Relaxed structures: Cmc21 Si2N2O(110) on Ia-3 In2O3(100)

4 cells of Si2N2O(110) on 1 of In2O3(100), with [1-10] along [001]; the film is strained by +4.7% and −2.7% in the plane and +0.2% along its normal. The learned potential PET-MAD placed the film on the substrate, for up to three pairs of terminations. DFT then relaxed up to 6 Å on each side of the interface, with the rest of the substrate held and the rest of the film rigid, and the same atoms of each slab alone.

The strained slab of Cmc21 Si2N2O(110) alone (64 N, 32 O and 64 Si atoms), relaxed in r2SCAN+rVV10:
160
Lattice="10.1503 0 0 0 10.1503 0 0 0 30.24" pbc="T T F"
N 2.846 4.445 6.587
N 7.921 4.445 6.587
N 2.846 9.52 6.587
N 7.921 9.52 6.587
Si 2.513 2.927 6.967
Si 7.588 2.928 6.966
Si 2.513 8.003 6.966
Si 7.588 8.003 6.967
O 1.032 2.352 7.068
O 6.108 2.352 7.067
O 1.033 7.427 7.067
O 6.108 7.427 7.068
N 3.629 1.892 7.659
N 8.704 1.892 7.658
N 3.629 6.967 7.658
N 8.704 6.967 7.659
Si 3.412 0.163 7.931
Si 8.487 0.163 7.931
Si 3.412 5.238 7.931
Si 8.487 5.238 7.931
Si 5.023 2.725 8.254
Si 10.098 2.725 8.254
Si 5.023 7.8 8.254
Si 10.098 7.8 8.254
N 4.866 4.439 8.53
N 9.941 4.44 8.53
N 4.866 9.515 8.53
N 9.941 9.515 8.53
O 2.374 0.059 9.206
O 7.449 0.059 9.207
O 2.374 5.134 9.207
O 7.449 5.134 9.206
Si 0.824 0.197 9.654
Si 5.899 0.197 9.654
N 0.419 1.916 9.707
N 5.494 1.916 9.707
Si 0.824 5.272 9.654
Si 5.899 5.272 9.654
N 0.419 6.991 9.707
N 5.495 6.991 9.707
Si 0.305 2.736 11.236
Si 5.381 2.736 11.236
N 0.668 4.448 11.172
N 5.743 4.448 11.172
Si 0.305 7.811 11.236
Si 5.381 7.811 11.236
N 0.668 9.523 11.172
N 5.743 9.523 11.172
O 3.881 2.52 11.797
O 8.956 2.52 11.797
O 3.881 7.595 11.797
O 8.956 7.595 11.797
N 1.36 1.901 12.323
N 6.436 1.901 12.323
N 1.36 6.976 12.323
N 6.436 6.976 12.323
Si 1.133 0.194 12.628
Si 6.208 0.194 12.628
Si 1.133 5.269 12.628
Si 6.208 5.269 12.628
Si 2.749 2.727 12.935
Si 7.824 2.727 12.935
Si 2.749 7.802 12.935
Si 7.824 7.802 12.935
N 2.521 4.436 13.236
N 7.596 4.436 13.236
N 2.521 9.511 13.236
N 7.596 9.511 13.236
O 0.006 5.067 13.773
O 5.081 5.067 13.773
O 0.006 10.142 13.773
O 5.081 10.142 13.773
Si 3.576 0.193 14.328
Si 8.651 0.193 14.328
Si 3.576 5.268 14.328
Si 8.651 5.268 14.328
N 3.207 1.906 14.393
N 8.283 1.906 14.393
N 3.207 6.981 14.393
N 8.283 6.981 14.393
Si 3.114 2.732 15.912
Si 8.189 2.732 15.912
N 3.474 4.448 15.85
N 8.55 4.448 15.85
Si 3.114 7.807 15.912
Si 8.189 7.807 15.912
N 3.474 9.523 15.85
N 8.55 9.523 15.85
O 1.615 2.52 16.477
O 6.69 2.52 16.477
O 1.615 7.595 16.477
O 6.69 7.595 16.477
N 4.169 1.901 17.003
N 9.244 1.901 17.003
N 4.169 6.976 17.003
N 9.244 6.976 17.003
Si 3.942 0.194 17.308
Si 9.017 0.194 17.308
Si 3.942 5.269 17.308
Si 9.017 5.269 17.308
Si 0.483 2.727 17.615
Si 5.558 2.727 17.615
Si 0.483 7.802 17.615
Si 5.558 7.802 17.615
N 0.254 4.436 17.916
N 5.33 4.436 17.916
N 0.254 9.511 17.916
N 5.33 9.511 17.916
O 2.815 5.067 18.453
O 7.89 5.067 18.453
O 2.815 10.142 18.453
O 7.89 10.142 18.453
Si 1.309 0.195 19.005
Si 6.384 0.195 19.005
Si 1.309 5.27 19.005
Si 6.384 5.27 19.005
N 0.946 1.906 19.068
N 6.021 1.906 19.068
N 0.946 6.981 19.068
N 6.021 6.981 19.068
N 1.187 4.449 20.53
N 6.262 4.449 20.53
N 1.187 9.524 20.53
N 6.262 9.524 20.53
Si 0.787 2.733 20.582
Si 5.862 2.733 20.582
Si 0.787 7.808 20.582
Si 5.862 7.808 20.582
O 4.314 2.588 21.029
O 9.389 2.588 21.029
O 4.314 7.663 21.029
O 9.389 7.663 21.029
N 1.82 1.9 21.702
N 6.895 1.9 21.702
N 1.82 6.975 21.702
N 6.895 6.975 21.702
Si 1.66 0.184 21.985
Si 6.735 0.184 21.985
Si 1.66 5.259 21.985
Si 6.735 5.259 21.985
Si 3.272 2.7 22.301
Si 8.347 2.7 22.301
Si 3.272 7.775 22.301
Si 8.347 7.775 22.301
N 3.061 4.428 22.566
N 8.136 4.428 22.566
N 3.061 9.503 22.566
N 8.136 9.503 22.566
O 0.577 4.891 23.176
O 5.652 4.891 23.176
O 0.577 9.966 23.176
O 5.652 9.966 23.176
Si 4.169 0.389 23.265
Si 9.245 0.389 23.265
Si 4.169 5.464 23.265
Si 9.245 5.464 23.265
N 3.83 1.905 23.648
N 8.905 1.905 23.648
N 3.83 6.981 23.648
N 8.905 6.981 23.648

The interface (64 In, 64 N, 128 O and 64 Si atoms), relaxed in r2SCAN+rVV10:
320
Lattice="10.1503 0 0 0 10.1503 0 0 0 53.76" pbc="T T F"
O 9.063 6.175 6.861
In 9.81 7.582 8.07
In 8.007 5.124 8.278
In 4.911 7.549 8.388
O 1.586 8.314 8.513
In 2.464 0.05 8.602
O 6.762 7.004 8.622
O 3.758 1.6 8.966
O 9.254 3.575 9.076
O 6.848 0.972 9.16
O 3.711 6.112 9.167
O 8.887 9.05 9.158
O 6.502 4.15 9.35
O 4.014 9.008 9.468
O 1.096 1.173 9.611
O 9.12 6.37 9.74
In 7.719 2.528 10.187
In 5.231 0.528 10.302
In 2.558 7.486 10.415
In 2.567 2.405 10.532
In 5.186 5.231 10.5
In 7.685 7.775 10.464
In 10.044 4.728 10.612
In 10.078 9.917 10.586
O 3.969 3.799 11.404
O 1.167 6.225 11.423
O 6.163 8.992 11.383
O 9.011 1.278 11.475
O 6.661 6.248 11.72
O 1.588 8.976 11.667
O 3.58 1.018 11.783
O 6.303 1.668 11.843
O 1.238 3.496 11.775
O 8.538 3.937 11.846
O 3.912 6.586 11.868
O 8.939 8.676 12
In 7.537 0.091 12.646
In 2.576 5.068 12.654
In 4.767 2.494 13.003
In 9.784 2.545 13.001
In 0.34 7.61 12.983
In 5.429 7.638 12.952
In 7.593 5.089 13.319
In 2.547 10.12 13.308
O 1.201 1.568 14.082
O 6.276 3.507 14.082
O 8.949 6.643 14.082
O 3.874 8.582 14.082
O 8.582 1.111 14.172
O 3.507 3.964 14.172
O 1.568 6.186 14.172
O 6.643 9.04 14.172
O 3.964 1.201 14.539
O 9.04 3.874 14.539
O 6.186 6.276 14.539
O 1.111 8.949 14.539
In 0 0.34 15.508
In 2.538 2.538 15.508
In 7.613 2.538 15.508
In 5.075 4.735 15.508
In 0 5.415 15.508
In 2.538 7.613 15.508
In 7.613 7.613 15.508
In 5.075 9.81 15.508
O 6.186 1.201 16.478
O 1.111 3.874 16.478
O 3.964 6.276 16.478
O 9.04 8.949 16.478
O 1.568 1.111 16.845
O 6.643 3.964 16.845
O 8.582 6.186 16.845
O 3.507 9.04 16.845
O 8.949 1.568 16.935
O 3.874 3.507 16.935
O 1.201 6.643 16.935
O 6.276 8.582 16.935
In 7.613 0 17.706
In 2.538 5.075 17.706
In 0.34 2.538 18.046
In 5.415 2.538 18.046
In 4.735 7.613 18.046
In 9.81 7.613 18.046
In 2.538 0 18.386
In 7.613 5.075 18.386
O 6.643 1.111 19.247
O 3.874 1.568 19.157
O 8.949 3.507 19.157
O 1.568 3.964 19.247
O 3.507 6.186 19.247
O 6.276 6.643 19.157
O 1.201 8.582 19.157
O 8.582 9.04 19.247
O 1.111 1.201 19.614
O 6.186 3.874 19.614
O 9.04 6.276 19.614
O 3.964 8.949 19.614
In 5.075 0.34 20.584
In 2.538 2.538 20.584
In 7.613 2.538 20.584
In 0 4.735 20.584
In 5.075 5.415 20.584
In 2.538 7.613 20.584
In 7.613 7.613 20.584
In 0 9.81 20.584
O 9.04 1.201 21.553
O 3.964 3.874 21.553
O 1.111 6.276 21.553
O 6.186 8.949 21.553
O 3.507 1.111 21.92
O 8.582 3.964 21.92
O 6.643 6.186 21.92
O 1.568 9.04 21.92
O 6.276 1.568 22.01
O 1.201 3.507 22.01
O 3.874 6.643 22.01
O 8.949 8.582 22.01
In 7.613 0.027 22.763
In 2.53 5.072 22.774
In 4.735 2.533 23.105
In 9.818 2.53 23.105
In 0.366 7.604 23.145
In 5.354 7.641 23.14
In 7.599 5.086 23.443
In 2.588 10.056 23.478
O 1.197 1.455 24.089
O 6.27 3.535 24.203
O 3.474 3.893 24.229
O 1.566 6.196 24.264
O 6.577 9.111 24.255
O 8.553 1.153 24.367
O 8.922 6.656 24.358
O 3.837 8.525 24.51
O 9.021 3.904 24.64
O 4.03 1.11 24.674
O 6.21 6.333 24.66
O 1.146 8.875 24.73
In 2.531 2.41 25.535
In 0.098 5.367 25.515
In 10.148 0.26 25.593
In 5.053 4.821 25.572
In 7.559 7.739 25.583
In 7.624 2.622 25.676
In 5.091 9.771 25.724
In 2.381 7.712 26.109
O 1.039 3.707 26.421
O 3.789 6.179 26.529
O 8.948 8.982 26.537
O 1.539 0.975 26.814
O 6.14 1.216 26.795
O 3.944 3.436 26.759
O 6.729 4.067 26.947
O 6.265 8.601 27.028
O 0.962 6.407 27.081
O 8.812 1.633 27.254
In 2.453 4.989 27.529
In 7.604 10.09 27.669
In 0.52 2.309 27.988
In 5.447 2.81 27.967
O 2.84 8.573 27.981
O 2.299 3.246 28.665
Si 3.274 8.527 29.534
N 9.916 8.225 29.766
N 4.889 8.264 29.819
N 4.759 2.943 29.879
N 9.917 2.966 29.876
Si 3.109 3.329 30.042
Si 8.393 3.417 30.239
Si 8.409 8.459 30.218
O 2.807 9.995 30.225
O 7.84 9.998 30.158
O 7.886 4.904 30.308
O 2.913 4.896 30.365
N 2.336 7.407 30.677
N 7.344 2.282 30.861
N 7.362 7.4 30.929
Si 0.66 7.606 31.04
N 2.31 2.289 31.123
Si 5.59 7.67 31.15
Si 0.615 2.472 31.309
Si 5.606 2.482 31.259
Si 3.14 6.099 31.442
Si 3.124 0.796 31.476
Si 8.203 0.884 31.475
Si 8.219 6.024 31.511
N 9.935 6.172 31.705
N 4.846 1.039 31.807
N 9.906 1.03 31.786
N 4.85 6.204 31.772
O 0.321 3.619 32.422
O 5.527 3.607 32.412
O 0.469 8.593 32.369
O 5.579 8.614 32.506
Si 5.671 0.006 32.912
N 7.402 0.426 32.917
Si 0.598 5.177 32.867
Si 5.664 5.167 32.874
N 7.404 5.507 32.938
N 2.304 5.575 32.91
Si 0.621 10.104 32.889
N 2.327 0.34 32.953
N 4.855 0.199 34.419
N 9.926 0.155 34.392
N 4.847 5.262 34.399
N 9.931 5.282 34.399
Si 3.128 5.627 34.446
Si 3.137 0.539 34.466
Si 8.222 0.54 34.465
Si 8.218 5.62 34.47
O 2.923 2.043 35.025
O 7.998 2.043 35.025
O 2.923 7.119 35.025
O 7.998 7.119 35.025
N 2.304 4.564 35.551
N 7.379 4.564 35.551
N 2.304 9.639 35.551
N 7.379 9.639 35.551
Si 0.597 4.792 35.855
Si 5.672 4.792 35.855
Si 0.597 9.867 35.855
Si 5.672 9.867 35.855
Si 3.13 3.176 36.163
Si 8.205 3.176 36.163
Si 3.13 8.251 36.163
Si 8.205 8.251 36.163
N 4.839 3.404 36.464
N 9.914 3.404 36.464
N 4.839 8.479 36.464
N 9.914 8.479 36.464
O 0.395 0.843 37.001
O 5.47 0.843 37.001
O 0.395 5.919 37.001
O 5.47 5.919 37.001
Si 0.596 2.348 37.556
Si 5.671 2.348 37.556
N 2.309 2.717 37.621
N 7.385 2.717 37.621
Si 0.596 7.423 37.556
Si 5.671 7.423 37.556
N 2.309 7.792 37.621
N 7.385 7.792 37.621
N 4.851 2.45 39.078
N 9.926 2.45 39.078
Si 3.135 2.81 39.14
Si 8.21 2.81 39.14
N 4.851 7.525 39.078
N 9.926 7.525 39.078
Si 3.135 7.886 39.14
Si 8.21 7.886 39.14
O 2.923 4.309 39.705
O 7.998 4.309 39.705
O 2.923 9.385 39.705
O 7.998 9.385 39.705
N 2.304 1.755 40.231
N 7.379 1.755 40.231
N 2.304 6.83 40.231
N 7.379 6.83 40.231
Si 0.597 1.983 40.535
Si 5.672 1.983 40.535
Si 0.597 7.058 40.535
Si 5.672 7.058 40.535
Si 3.13 0.367 40.843
Si 8.205 0.367 40.843
Si 3.13 5.442 40.843
Si 8.205 5.442 40.843
N 4.839 0.595 41.144
N 9.914 0.595 41.144
N 4.839 5.67 41.144
N 9.914 5.67 41.144
O 0.395 3.11 41.681
O 5.47 3.11 41.681
O 0.395 8.185 41.681
O 5.47 8.185 41.681
Si 0.598 4.616 42.233
Si 5.674 4.616 42.233
Si 0.598 9.691 42.233
Si 5.674 9.691 42.233
N 2.309 4.979 42.296
N 7.384 4.979 42.296
N 2.309 10.054 42.296
N 7.384 10.054 42.296
Si 3.136 0.063 43.81
Si 8.211 0.063 43.81
N 4.852 4.737 43.758
N 9.928 4.737 43.758
Si 3.136 5.138 43.81
Si 8.211 5.138 43.81
N 4.852 9.813 43.758
N 9.928 9.813 43.758
O 2.991 1.611 44.257
O 8.066 1.611 44.257
O 2.991 6.686 44.257
O 8.066 6.686 44.257
N 2.303 4.104 44.93
N 7.378 4.104 44.93
N 2.303 9.18 44.93
N 7.378 9.18 44.93
Si 0.587 4.265 45.212
Si 5.662 4.265 45.212
Si 0.587 9.34 45.212
Si 5.662 9.34 45.212
Si 3.103 2.652 45.529
Si 8.178 2.652 45.529
Si 3.103 7.728 45.529
Si 8.178 7.728 45.529
N 4.831 2.864 45.793
N 9.906 2.864 45.793
N 4.831 7.939 45.793
N 9.906 7.939 45.793
O 0.219 0.273 46.403
O 5.294 0.273 46.403
O 0.219 5.348 46.403
O 5.294 5.348 46.403
Si 0.792 1.755 46.493
Si 5.867 1.755 46.493
Si 0.792 6.83 46.493
Si 5.867 6.83 46.493
N 2.308 2.094 46.876
N 7.384 2.094 46.876
N 2.308 7.17 46.876
N 7.384 7.17 46.876
